Relaxed surfaces of Mg2TiO4 (Imma)

Miller indices refer to the conventional cell with roughly a = 6.0 Å, b = 6.0 Å, c = 8.5 Å. A slab's termination, or an adsorbate's site, needn't be the most stable one. Unless it was free, the lattice is the bulk crystal's, which may come from another functional.

A (110) slab with H2O added as an adsorbate (2 H, 16 Mg, 33 O and 8 Ti atoms), relaxed in r2SCAN with the first 15 atoms held:
59
Lattice="8.4163 0 0 0 8.4614 0 0 0 23.1161" pbc="T T F"
Mg 2.436 6.046 6.898
O 4.107 1.817 6.985
O 0.266 6.074 6.963
O 4.335 6.562 6.985
Mg 6.381 6.32 7.139
Mg 2.111 1.992 7.186
O 0.187 2.403 7.174
O 6.533 4.344 7.152
O 2.276 8.302 7.155
Ti 4.146 0.016 7.317
O 2.14 4.128 7.271
O 6.182 8.379 7.314
Ti 8.332 4.178 7.362
Mg 5.321 3.042 8.002
Mg 0.896 7.424 8.296
Ti 6.383 0.04 9.111
Ti 2.338 4.142 9.145
O 2.266 6.15 9.112
O 2.085 2.252 9.238
O 0.165 4.179 9.223
O 6.351 6.53 9.155
O 4.335 8.405 9.181
O 6.369 1.942 9.318
Mg 0.036 2.126 9.34
O 4.202 4.202 9.306
Mg 4.352 6.292 9.275
O 8.294 0.103 9.424
Mg 3.238 1.126 10.349
Mg 7.389 5.344 10.274
O 2.302 4.325 11.195
Mg 6.254 2.078 11.341
O 4.217 6.176 11.295
Mg 2.156 6.362 11.26
O 6.387 8.447 11.308
O 6.269 4.18 11.417
O 0.12 6.49 11.358
O 2.022 8.433 11.399
O 8.331 1.916 11.494
O 4.249 2.301 11.524
Ti 4.211 4.264 11.522
Ti 8.255 8.37 11.456
Mg 1.257 3.186 12.315
Mg 5.259 7.286 12.604
O 4.473 4.203 13.307
Ti 6.491 4.29 13.272
O 0.013 8.322 13.322
Ti 2.257 8.417 13.255
O 8.355 4.148 13.435
Mg 0.083 6.242 13.413
O 4.048 0.143 13.463
O 2.011 6.651 13.451
Mg 4.377 2.101 13.611
O 6.329 2.368 13.624
O 6.5 6.084 13.614
O 1.752 1.825 13.731
Mg 8.144 1.756 13.727
H 2.612 2.365 15.003
O 3.491 2.55 15.457
H 3.526 3.505 15.589

A (110) slab with H2O added as an adsorbate (2 H, 16 Mg, 33 O and 8 Ti atoms), relaxed in r2SCAN with the first 15 atoms held:
59
Lattice="8.4163 0 0 0 8.4614 0 0 0 23.1161" pbc="T T F"
Mg 2.436 6.046 6.898
O 4.107 1.817 6.985
O 0.266 6.074 6.963
O 4.335 6.562 6.985
Mg 6.381 6.32 7.139
Mg 2.111 1.992 7.186
O 0.187 2.403 7.174
O 6.533 4.344 7.152
O 2.276 8.302 7.155
Ti 4.146 0.016 7.317
O 2.14 4.128 7.271
O 6.182 8.379 7.314
Ti 8.332 4.178 7.362
Mg 5.321 3.042 8.002
Mg 0.896 7.424 8.296
Ti 6.388 0.034 9.122
O 2.256 6.16 9.121
O 2.088 2.252 9.22
Ti 2.279 4.133 9.164
O 0.18 4.195 9.224
Mg 4.35 6.303 9.249
O 6.364 6.521 9.157
O 4.329 8.409 9.186
O 6.396 1.94 9.278
O 4.191 4.214 9.308
O 8.319 0.099 9.424
Mg 0.047 2.136 9.352
Mg 7.43 5.37 10.312
Mg 3.168 1.104 10.386
O 2.316 4.321 11.215
Mg 2.161 6.406 11.248
Mg 6.281 2.07 11.28
O 4.22 6.175 11.273
O 6.42 8.439 11.296
O 8.29 1.883 11.418
O 4.319 2.293 11.39
O 6.279 4.207 11.434
Ti 4.208 4.251 11.376
O 0.119 6.511 11.429
Ti 8.345 8.446 11.439
O 2.017 8.415 11.521
Mg 5.255 7.33 12.52
Mg 1.929 4.077 13.173
O 4.283 4.126 13.264
Ti 6.438 4.295 13.276
O 0.166 0.006 13.362
O 4.016 0.143 13.422
Mg 4.353 2.097 13.381
Mg 8.294 2.082 13.421
O 1.941 6.077 13.434
Ti 2.2 0.281 13.496
O 6.315 2.389 13.543
O 8.31 4.165 13.545
Mg 8.366 6.378 13.451
O 2.061 2.109 13.644
O 6.403 6.105 13.614
H 2.361 6.407 14.244
O 2.042 8.009 15.259
H 2.844 8.094 15.782

A (110) slab with H2O added as an adsorbate (2 H, 16 Mg, 33 O and 8 Ti atoms), relaxed in r2SCAN with the first 15 atoms held:
59
Lattice="8.4163 0 0 0 8.4614 0 0 0 23.1161" pbc="T T F"
Mg 2.436 6.046 6.898
O 4.107 1.817 6.985
O 0.266 6.074 6.963
O 4.335 6.562 6.985
Mg 6.381 6.32 7.139
Mg 2.111 1.992 7.186
O 0.187 2.403 7.174
O 6.533 4.344 7.152
O 2.276 8.302 7.155
Ti 4.146 0.016 7.317
O 2.14 4.128 7.271
O 6.182 8.379 7.314
Ti 8.332 4.178 7.362
Mg 5.321 3.042 8.002
Mg 0.896 7.424 8.296
Ti 6.385 0.037 9.108
O 2.258 6.151 9.132
O 2.088 2.262 9.215
Ti 2.287 4.139 9.168
O 0.183 4.196 9.221
O 6.361 6.522 9.157
O 4.333 8.407 9.179
O 6.385 1.94 9.277
Mg 0.049 2.134 9.345
O 4.181 4.204 9.327
Mg 4.355 6.296 9.272
O 8.302 0.096 9.413
Mg 3.22 1.153 10.34
Mg 7.437 5.371 10.304
Mg 6.293 2.098 11.282
O 2.328 4.326 11.311
O 4.231 6.169 11.292
Mg 2.152 6.376 11.253
O 6.392 8.439 11.305
O 8.295 1.88 11.382
O 4.341 2.287 11.419
Ti 4.203 4.248 11.437
O 6.308 4.209 11.437
O 0.128 6.531 11.402
O 2.076 8.429 11.418
Ti 8.262 8.452 11.436
Mg 5.278 7.28 12.566
O 0.144 0.037 13.323
Ti 2.271 0.044 13.253
O 4.313 4.101 13.301
Ti 6.557 4.277 13.267
Mg 4.365 2.045 13.417
Mg 0.009 2.075 13.386
Mg 2.068 3.998 13.398
Mg 0.008 6.401 13.424
O 4.078 0.095 13.478
O 6.386 2.407 13.55
O 0.009 4.21 13.507
O 1.99 6.641 13.507
O 6.459 6.082 13.637
O 2.093 1.961 13.663
H 2.41 5.758 14.764
O 2.47 4.88 15.26
H 3.415 4.757 15.401

A (110) slab with H2O added as an adsorbate (2 H, 16 Mg, 33 O and 8 Ti atoms), relaxed in r2SCAN with the first 15 atoms held:
59
Lattice="8.4163 0 0 0 8.4614 0 0 0 23.1161" pbc="T T F"
Mg 2.436 6.046 6.898
O 4.107 1.817 6.985
O 0.266 6.074 6.963
O 4.335 6.562 6.985
Mg 6.381 6.32 7.139
Mg 2.111 1.992 7.186
O 0.187 2.403 7.174
O 6.533 4.344 7.152
O 2.276 8.302 7.155
Ti 4.146 0.016 7.317
O 2.14 4.128 7.271
O 6.182 8.379 7.314
Ti 8.332 4.178 7.362
Mg 5.321 3.042 8.002
Mg 0.896 7.424 8.296
Ti 6.393 0.038 9.112
Ti 2.327 4.139 9.144
O 2.26 6.15 9.114
O 2.079 2.25 9.226
O 0.162 4.185 9.223
O 6.355 6.529 9.159
O 4.341 8.398 9.178
O 6.378 1.938 9.317
Mg 0.036 2.129 9.34
O 4.194 4.208 9.296
Mg 4.351 6.291 9.266
O 8.304 0.101 9.438
Mg 3.224 1.112 10.321
Mg 7.395 5.352 10.292
O 2.281 4.31 11.194
Mg 6.258 2.074 11.347
O 4.215 6.166 11.282
Mg 2.142 6.348 11.256
O 6.413 8.449 11.327
O 4.259 2.3 11.439
O 6.266 4.18 11.43
O 0.109 6.503 11.394
O 2.04 8.414 11.397
O 8.344 1.924 11.488
Ti 4.195 4.261 11.495
Ti 8.277 8.409 11.485
Mg 1.256 3.165 12.358
Mg 5.286 7.258 12.583
Ti 2.299 8.38 13.248
O 4.416 4.17 13.289
Ti 6.442 4.262 13.285
Mg 0.079 6.228 13.424
O 2.012 6.62 13.442
O 0.1 8.395 13.359
O 4.093 0.085 13.451
Mg 4.205 2.084 13.456
O 8.31 4.074 13.49
O 6.212 2.344 13.612
O 6.501 6.062 13.623
O 2.096 1.888 13.673
Mg 8.024 1.769 13.918
H 1.417 2.072 15.069
O 0.599 2.008 15.689
H 0.524 2.853 16.138

A (110) slab (16 Mg, 32 O and 8 Ti atoms), relaxed in r2SCAN with the first 15 atoms held:
56
Lattice="8.4163 0 0 0 8.4614 0 0 0 23.1161" pbc="T T F"
Mg 2.436 6.046 6.898
O 4.107 1.817 6.985
O 0.266 6.074 6.963
O 4.335 6.562 6.985
Mg 6.381 6.32 7.139
Mg 2.111 1.992 7.186
O 0.187 2.403 7.174
O 6.533 4.344 7.152
O 2.276 8.302 7.155
Ti 4.146 0.016 7.317
O 2.14 4.128 7.271
O 6.182 8.379 7.314
Ti 8.332 4.178 7.362
Mg 5.321 3.042 8.002
Mg 0.896 7.424 8.296
Ti 6.382 0.038 9.108
O 2.262 6.156 9.119
O 2.088 2.255 9.217
Ti 2.294 4.133 9.168
O 0.179 4.193 9.222
O 6.362 6.524 9.155
O 4.336 8.409 9.181
O 6.385 1.938 9.291
O 4.189 4.203 9.314
Mg 4.356 6.294 9.259
O 8.303 0.094 9.426
Mg 0.049 2.135 9.356
Mg 7.426 5.365 10.3
Mg 3.218 1.15 10.352
Mg 2.15 6.376 11.22
Mg 6.288 2.082 11.31
O 2.326 4.332 11.252
O 4.245 6.165 11.277
O 6.396 8.431 11.326
O 8.293 1.874 11.403
O 4.342 2.29 11.422
Ti 4.22 4.251 11.429
O 0.115 6.525 11.397
O 2.079 8.414 11.425
Ti 8.262 8.441 11.439
O 6.313 4.203 11.463
Mg 5.272 7.261 12.585
O 0.175 0.014 13.345
Mg 2.085 4.131 13.282
O 4.199 4.121 13.291
Ti 6.592 4.267 13.29
Ti 2.273 8.418 13.265
Mg 0.067 2.068 13.397
Mg 4.276 2.064 13.428
Mg 0.025 6.395 13.426
O 2.014 6.529 13.437
O 4.07 0.084 13.485
O 0.043 4.209 13.542
O 6.362 2.429 13.577
O 2.113 1.972 13.662
O 6.471 6.068 13.651

A (110) slab with NH3 added as an adsorbate (3 H, 16 Mg, 1 N, 32 O and 8 Ti atoms), relaxed in r2SCAN with the first 15 atoms held:
60
Lattice="8.4163 0 0 0 8.4614 0 0 0 23.1161" pbc="T T F"
Mg 2.436 6.046 6.898
O 4.107 1.817 6.985
O 0.266 6.074 6.963
O 4.335 6.562 6.985
Mg 6.381 6.32 7.139
Mg 2.111 1.992 7.186
O 0.187 2.403 7.174
O 6.533 4.344 7.152
O 2.276 8.302 7.155
Ti 4.146 0.016 7.317
O 2.14 4.128 7.271
O 6.182 8.379 7.314
Ti 8.332 4.178 7.362
Mg 5.321 3.042 8.002
Mg 0.896 7.424 8.296
Ti 6.384 0.038 9.108
O 2.26 6.152 9.126
O 2.088 2.259 9.215
Ti 2.288 4.137 9.17
O 0.182 4.194 9.221
O 6.36 6.523 9.155
O 4.334 8.407 9.18
O 6.384 1.939 9.285
Mg 0.048 2.134 9.345
O 4.182 4.202 9.323
Mg 4.356 6.294 9.268
O 8.303 0.096 9.416
Mg 3.219 1.152 10.345
Mg 7.428 5.365 10.299
Mg 2.15 6.374 11.236
Mg 6.294 2.092 11.3
O 2.329 4.331 11.298
O 4.241 6.165 11.285
O 6.399 8.438 11.317
O 8.301 1.88 11.381
O 4.343 2.287 11.42
Ti 4.196 4.246 11.435
O 0.119 6.531 11.386
O 2.085 8.418 11.423
Ti 8.266 8.451 11.437
O 6.313 4.206 11.451
Mg 5.283 7.269 12.57
O 0.173 0.028 13.33
O 4.289 4.12 13.307
Ti 6.555 4.269 13.278
Ti 2.277 8.443 13.262
Mg 4.303 2.048 13.41
Mg 0.09 2.109 13.36
Mg 0.013 6.389 13.399
O 4.082 0.071 13.498
O 0.019 4.223 13.546
Mg 2.12 4.215 13.47
O 2.004 6.551 13.462
O 6.383 2.415 13.563
O 2.132 1.938 13.689
O 6.464 6.081 13.658
H 3.101 5.36 15.542
N 2.461 4.573 15.591
H 2.912 3.827 16.107
H 1.654 4.868 16.127

A (110) slab with NH3 added as an adsorbate (3 H, 16 Mg, 1 N, 32 O and 8 Ti atoms), relaxed in r2SCAN with the first 15 atoms held:
60
Lattice="8.4163 0 0 0 8.4614 0 0 0 23.1161" pbc="T T F"
Mg 2.436 6.046 6.898
O 4.107 1.817 6.985
O 0.266 6.074 6.963
O 4.335 6.562 6.985
Mg 6.381 6.32 7.139
Mg 2.111 1.992 7.186
O 0.187 2.403 7.174
O 6.533 4.344 7.152
O 2.276 8.302 7.155
Ti 4.146 0.016 7.317
O 2.14 4.128 7.271
O 6.182 8.379 7.314
Ti 8.332 4.178 7.362
Mg 5.321 3.042 8.002
Mg 0.896 7.424 8.296
Ti 6.384 0.037 9.108
O 2.259 6.15 9.128
O 2.087 2.26 9.215
Ti 2.287 4.138 9.169
O 0.182 4.195 9.221
O 6.36 6.522 9.155
O 4.333 8.407 9.179
O 6.384 1.939 9.28
Mg 0.048 2.134 9.344
O 4.182 4.202 9.326
Mg 4.355 6.295 9.269
O 8.301 0.096 9.414
Mg 3.219 1.154 10.342
Mg 7.43 5.367 10.301
Mg 2.151 6.371 11.245
Mg 6.293 2.094 11.29
O 2.328 4.326 11.305
O 4.237 6.166 11.286
O 6.396 8.438 11.311
O 8.296 1.881 11.378
O 4.342 2.288 11.418
Ti 4.197 4.247 11.435
O 6.311 4.207 11.447
O 0.123 6.53 11.39
O 2.078 8.421 11.413
Ti 8.265 8.451 11.435
Mg 5.28 7.273 12.571
O 0.161 0.034 13.325
Ti 2.274 0.007 13.251
O 4.299 4.11 13.306
Ti 6.552 4.272 13.275
Mg 4.331 2.046 13.41
Mg 0.053 2.094 13.364
Mg 0.018 6.387 13.401
O 4.083 0.085 13.487
Mg 2.112 4.089 13.456
O 0.015 4.215 13.539
O 2 6.598 13.481
O 6.385 2.411 13.561
O 2.114 1.953 13.669
O 6.467 6.081 13.65
H 2.445 5.678 15.289
N 2.441 4.683 15.526
H 3.363 4.454 15.878
H 1.765 4.519 16.262

A (110) slab with NH3 added as an adsorbate (3 H, 16 Mg, 1 N, 32 O and 8 Ti atoms), relaxed in r2SCAN with the first 15 atoms held:
60
Lattice="8.4163 0 0 0 8.4614 0 0 0 23.1161" pbc="T T F"
Mg 2.436 6.046 6.898
O 4.107 1.817 6.985
O 0.266 6.074 6.963
O 4.335 6.562 6.985
Mg 6.381 6.32 7.139
Mg 2.111 1.992 7.186
O 0.187 2.403 7.174
O 6.533 4.344 7.152
O 2.276 8.302 7.155
Ti 4.146 0.016 7.317
O 2.14 4.128 7.271
O 6.182 8.379 7.314
Ti 8.332 4.178 7.362
Mg 5.321 3.042 8.002
Mg 0.896 7.424 8.296
Ti 6.393 0.037 9.112
Ti 2.328 4.142 9.143
O 2.261 6.15 9.115
O 2.079 2.253 9.227
O 0.163 4.184 9.223
O 6.352 6.527 9.159
O 4.339 8.398 9.178
O 6.376 1.938 9.317
Mg 0.035 2.126 9.338
O 4.196 4.21 9.301
Mg 4.35 6.294 9.271
O 8.3 0.099 9.435
Mg 3.222 1.111 10.32
Mg 7.394 5.352 10.288
O 2.288 4.318 11.194
Mg 6.26 2.069 11.348
O 4.218 6.168 11.293
Mg 2.142 6.353 11.265
O 6.405 8.446 11.324
O 4.258 2.299 11.44
O 6.27 4.179 11.43
O 0.108 6.498 11.392
O 2.037 8.411 11.392
O 8.344 1.923 11.481
Ti 4.199 4.264 11.496
Ti 8.27 8.407 11.488
Mg 1.262 3.168 12.34
Mg 5.287 7.263 12.6
Ti 2.289 8.407 13.245
O 4.417 4.157 13.294
Ti 6.454 4.248 13.283
Mg 4.207 2.086 13.448
Mg 0.074 6.23 13.417
O 0.069 8.383 13.356
O 4.089 0.098 13.469
O 8.325 4.076 13.493
O 1.999 6.64 13.469
O 6.242 2.341 13.611
O 6.496 6.051 13.645
O 2.018 1.86 13.658
Mg 8.116 1.8 13.897
H 1.21 2.34 15.746
N 0.246 2.091 15.963
H 8.23 2.88 16.428
H 0.261 1.316 16.615

A (110) slab with NH3 added as an adsorbate (3 H, 16 Mg, 1 N, 32 O and 8 Ti atoms), relaxed in r2SCAN with the first 15 atoms held:
60
Lattice="8.4163 0 0 0 8.4614 0 0 0 23.1161" pbc="T T F"
Mg 2.436 6.046 6.898
O 4.107 1.817 6.985
O 0.266 6.074 6.963
O 4.335 6.562 6.985
Mg 6.381 6.32 7.139
Mg 2.111 1.992 7.186
O 0.187 2.403 7.174
O 6.533 4.344 7.152
O 2.276 8.302 7.155
Ti 4.146 0.016 7.317
O 2.14 4.128 7.271
O 6.182 8.379 7.314
Ti 8.332 4.178 7.362
Mg 5.321 3.042 8.002
Mg 0.896 7.424 8.296
Ti 6.384 0.037 9.108
O 2.259 6.151 9.129
O 2.088 2.261 9.215
Ti 2.287 4.138 9.168
O 0.183 4.195 9.221
O 6.36 6.522 9.156
O 4.334 8.407 9.18
O 6.384 1.94 9.28
Mg 0.048 2.133 9.343
O 4.182 4.203 9.326
Mg 4.355 6.296 9.27
O 8.302 0.096 9.414
Mg 3.22 1.154 10.342
Mg 7.432 5.368 10.301
Mg 2.152 6.373 11.248
Mg 6.293 2.096 11.289
O 2.329 4.326 11.308
O 4.237 6.167 11.289
O 6.396 8.438 11.311
O 8.297 1.881 11.378
O 4.344 2.288 11.418
Ti 4.196 4.248 11.437
O 6.313 4.208 11.447
O 0.123 6.531 11.391
O 2.08 8.423 11.416
Ti 8.265 8.452 11.435
Mg 5.281 7.274 12.571
O 0.159 0.035 13.325
Ti 2.275 0.005 13.254
O 4.302 4.112 13.306
Ti 6.551 4.274 13.275
Mg 4.332 2.047 13.41
Mg 0.051 2.094 13.365
Mg 0.018 6.389 13.404
O 4.082 0.086 13.49
Mg 2.105 4.085 13.453
O 0.013 4.216 13.54
O 2.001 6.602 13.482
O 6.385 2.412 13.561
O 2.113 1.958 13.671
O 6.467 6.083 13.651
H 2.599 5.669 15.273
N 2.482 4.684 15.514
H 3.361 4.35 15.889
H 1.777 4.605 16.235

A (110) slab (16 Mg, 32 O and 8 Ti atoms), relaxed in r2SCAN with the first 15 atoms held:
56
Lattice="8.4163 0 0 0 8.4614 0 0 0 23.1161" pbc="T T F"
Mg 2.436 6.046 6.898
O 4.107 1.817 6.985
O 0.266 6.074 6.963
O 4.335 6.562 6.985
Mg 6.381 6.32 7.139
Mg 2.111 1.992 7.186
O 0.187 2.403 7.174
O 6.533 4.344 7.152
O 2.276 8.302 7.155
Ti 4.146 0.016 7.317
O 2.14 4.128 7.271
O 6.182 8.379 7.314
Ti 8.332 4.178 7.362
Mg 5.321 3.042 8.002
Mg 0.896 7.424 8.296
Ti 6.389 0.038 9.112
Ti 2.334 4.144 9.141
O 2.265 6.152 9.112
O 2.079 2.255 9.232
O 0.162 4.182 9.224
O 6.353 6.527 9.158
O 4.338 8.4 9.178
O 6.375 1.939 9.317
Mg 0.036 2.127 9.345
O 4.202 4.21 9.3
Mg 4.351 6.295 9.273
O 8.299 0.101 9.433
Mg 3.218 1.108 10.328
Mg 7.383 5.34 10.287
O 2.3 4.332 11.182
Mg 6.251 2.065 11.343
O 4.225 6.169 11.298
Mg 2.149 6.358 11.272
O 6.398 8.441 11.314
O 6.262 4.17 11.436
O 0.104 6.485 11.385
O 2.023 8.412 11.391
O 8.336 1.923 11.501
O 4.248 2.297 11.456
Ti 4.209 4.266 11.501
Ti 8.266 8.374 11.474
Mg 1.286 3.196 12.321
Mg 5.281 7.274 12.61
O 4.42 4.145 13.301
Ti 6.451 4.248 13.297
O 0.04 8.361 13.343
Ti 2.27 8.409 13.255
Mg 0.071 6.221 13.432
O 1.992 6.637 13.446
O 4.069 0.113 13.461
Mg 4.224 2.088 13.476
O 8.322 4.069 13.464
O 6.265 2.331 13.627
O 6.494 6.049 13.631
O 1.919 1.843 13.651
Mg 8.163 1.818 13.717

A (121) slab (40 Mg, 80 O and 20 Ti atoms), relaxed in r2SCAN:
140
Lattice="10.295 0 0 3.3812 11.4454 0 0 0 27.4162" pbc="T T F"
Mg 7.392 0.775 7.473
O 6.65 2.453 7.917
O 6.704 5.558 7.875
O 9.138 11.364 7.858
O 8.355 8.14 7.995
O 1.415 2.835 8.063
O 2.66 5.477 8.074
O 3.147 8.536 8.077
O 4.164 11.179 8.06
Mg 4.597 4.959 8.299
Mg 5.932 10.597 8.516
Mg 10.353 1.554 8.648
Ti 7.009 7.239 8.622
Mg 12.022 7.26 8.636
Ti 11.54 4.538 8.678
Ti 13.104 10.142 8.734
O 8.654 0.387 8.813
Ti 5.217 1.559 8.762
Mg 7.528 3.994 8.854
Mg 9.286 9.637 8.864
O 10.448 6.029 8.972
O 4.324 3.172 9.154
O 5.963 8.798 9.177
O 3.54 0.606 9.311
O 11.204 9.143 9.322
O 9.371 3.298 9.37
O 5.019 6.297 9.601
Mg 2.539 2.323 9.842
Mg 4.232 8.044 9.961
O 7.573 6.922 10.434
O 5.894 1.291 10.458
O 0.778 1.491 10.505
O 1.626 4.097 10.482
O 2.446 7.257 10.542
O 3.309 9.857 10.497
O 8.395 10.024 10.604
Mg 7.802 0.691 10.721
O 6.676 4.28 10.655
Mg 9.493 6.373 10.673
Ti 10.136 3.124 11.059
Ti 5.904 5.985 11.138
Mg 6.831 8.804 11.136
Ti 11.821 8.825 11.122
Ti 4.218 0.224 11.225
Mg 5.093 3.131 11.2
Mg 2.505 5.556 11.532
O 3.506 1.962 11.633
Mg 4.192 11.308 11.578
O 5.241 7.71 11.739
O 8.644 2.109 11.85
O 9.452 4.748 11.785
O 10.324 7.848 11.834
O 11.139 10.49 11.787
O 6.068 10.68 11.791
O 4.357 4.94 11.937
Mg 7.663 3.895 12.415
Mg 9.356 9.649 12.417
O 10.942 2.819 13.015
O 12.621 8.557 13.011
O 7.615 8.794 13.023
O 8.379 11.409 12.956
O 5.891 3.059 13.095
O 6.685 5.635 13.062
O 10.157 0.112 13.239
O 11.857 5.848 13.224
Mg 2.537 2.283 13.339
Mg 4.22 7.986 13.384
Ti 9.389 1.818 13.708
Ti 5.133 4.731 13.691
Mg 10.243 4.664 13.694
Ti 11.08 7.541 13.708
Ti 6.731 10.351 13.726
Mg 11.916 10.418 13.722
Mg 7.644 7.096 14.032
Mg 5.946 1.354 14.077
O 8.621 3.525 14.177
O 10.303 9.234 14.192
O 2.591 0.578 14.321
O 7.836 0.818 14.401
O 4.25 6.289 14.393
O 9.538 6.525 14.405
O 5.179 9.447 14.354
O 3.485 3.673 14.461
Mg 2.508 5.433 15
Mg 4.201 11.187 15.002
O 7.508 10.142 15.479
O 10.134 1.528 15.567
O 5.796 4.402 15.625
O 11.02 4.592 15.629
O 11.835 7.234 15.582
O 12.707 10.334 15.631
O 6.624 7.372 15.678
O 4.977 1.675 15.784
Mg 7.672 3.774 15.838
Mg 9.359 9.526 15.885
Mg 3.39 0.506 16.216
Ti 4.265 3.413 16.191
Mg 5.033 6.278 16.28
Ti 10.338 6.257 16.294
Ti 5.96 9.097 16.278
Ti 8.642 0.513 16.357
Mg 10.976 2.945 16.695
Mg 12.666 8.709 16.743
O 3.469 5.058 16.812
O 5.188 10.802 16.761
O 7.705 2.146 16.912
O 8.555 5.225 16.919
O 9.418 7.825 16.874
O 10.238 10.985 16.934
O 2.589 2.346 16.958
O 4.292 8.16 16.982
Mg 7.633 7.038 17.456
Mg 5.944 1.314 17.574
O 6.845 8.785 17.815
O 9.407 0.339 18.046
O 4.943 3.031 18.106
O 10.955 5.94 18.094
O 5.902 6.284 18.239
O 4.159 0.465 18.262
O 11.711 9.053 18.444
O 10.124 3.25 18.604
Mg 2.578 5.445 18.552
Mg 4.336 11.088 18.562
Ti 3.266 2.078 18.654
Ti 9.055 4.941 18.682
Ti 10.619 10.545 18.738
Mg 8.425 2.083 18.768
Ti 4.855 7.844 18.794
Mg 10.138 7.822 18.78
Mg 5.932 4.485 18.9
Mg 7.267 10.123 19.117
O 8.717 6.547 19.339
O 9.204 9.605 19.342
O 7.068 0.802 19.353
O 7.7 3.903 19.357
O 3.509 6.942 19.421
O 1.833 1.183 19.499
O 5.16 9.524 19.541
O 2.726 3.718 19.559
Mg 1.091 2.862 19.943
